Relaxed crystal structures

KBrF6 (R-3m), relaxed in PBE0:
{"group": "R-3m", "cell": {"a": 7.747, "c": 7.499}, "sites": [["K", "3a", 0, 0, 0], ["Br", "3b", 0, 0, 0.5], ["F", "18h", 0.1115, 0.8885, 0.6472]]}

K2GeF6 (Fm-3m), relaxed in PBE0:
{"group": "Fm-3m", "cell": {"a": 8.335}, "sites": [["K", "8c", 0.25, 0.25, 0.25], ["Ge", "4a", 0, 0, 0], ["F", "24e", 0.216, 0, 0]]}

KAsF6 (R-3), relaxed in PBE0:
{"group": "R-3", "cell": {"a": 7.53, "c": 7.357}, "sites": [["K", "3a", 0, 0, 0], ["As", "3b", 0, 0, 0.5], ["F", "18f", 0.1199, 0.9047, 0.6379]]}

KAsF6 (Fm-3m), relaxed in PBE0:
{"group": "Fm-3m", "cell": {"a": 8.809}, "sites": [["K", "4b", 0.5, 0.5, 0.5], ["As", "4a", 0, 0, 0], ["F", "24e", 0.1967, 0, 0]]}

K2SnF6 (Fm-3m), relaxed in PBE0:
{"group": "Fm-3m", "cell": {"a": 8.626}, "sites": [["K", "8c", 0.25, 0.25, 0.25], ["Sn", "4a", 0, 0, 0], ["F", "24e", 0.2276, 0, 0]]}

K2TiF6 (Fm-3m), relaxed in PBE0:
{"group": "Fm-3m", "cell": {"a": 8.437}, "sites": [["K", "8c", 0.25, 0.25, 0.25], ["Ti", "4a", 0, 0, 0], ["F", "24e", 0.2206, 0, 0]]}

KBrF6 (F-43m), relaxed in PBE0:
{"group": "F-43m", "cell": {"a": 8.565}, "sites": [["K", "4c", 0.25, 0.25, 0.25], ["Br", "4a", 0, 0, 0], ["F", "24f", 0.2172, 0, 0]]}

KIF6 (F-43m), relaxed in PBE0:
{"group": "F-43m", "cell": {"a": 8.89}, "sites": [["K", "4c", 0.25, 0.25, 0.25], ["I", "4a", 0, 0, 0], ["F", "24f", 0.2228, 0, 0]]}

KSbF6 (F-43m), relaxed in PBE0:
{"group": "F-43m", "cell": {"a": 8.703}, "sites": [["K", "4c", 0.25, 0.25, 0.25], ["Sb", "4a", 0, 0, 0], ["F", "24f", 0.217, 0, 0]]}

KAsF6 (F-43m), relaxed in PBE0:
{"group": "F-43m", "cell": {"a": 8.404}, "sites": [["K", "4c", 0.25, 0.25, 0.25], ["As", "4a", 0, 0, 0], ["F", "24f", 0.2064, 0, 0]]}

KNbF6 (F-43m), relaxed in PBE0:
{"group": "F-43m", "cell": {"a": 8.738}, "sites": [["K", "4c", 0.25, 0.25, 0.25], ["Nb", "4a", 0, 0, 0], ["F", "24f", 0.2167, 0, 0]]}

KCaF3 (Pm-3m), relaxed in PBE0:
{"group": "Pm-3m", "cell": {"a": 4.442}, "sites": [["K", "1b", 0.5, 0.5, 0.5], ["Ca", "1a", 0, 0, 0], ["F", "3d", 0.5, 0, 0]]}

KBrF6 (Fm-3m), relaxed in PBE0:
{"group": "Fm-3m", "cell": {"a": 9.082}, "sites": [["K", "4b", 0.5, 0.5, 0.5], ["Br", "4a", 0, 0, 0], ["F", "24e", 0.2045, 0, 0]]}

KBrF6 (R-3), relaxed in PBE0:
{"group": "R-3", "cell": {"a": 5.961, "c": 15.984}, "sites": [["K", "3b", 0, 0, 0.5], ["Br", "3a", 0, 0, 0], ["F", "18f", 0.2441, 0.2634, 0.0673]]}
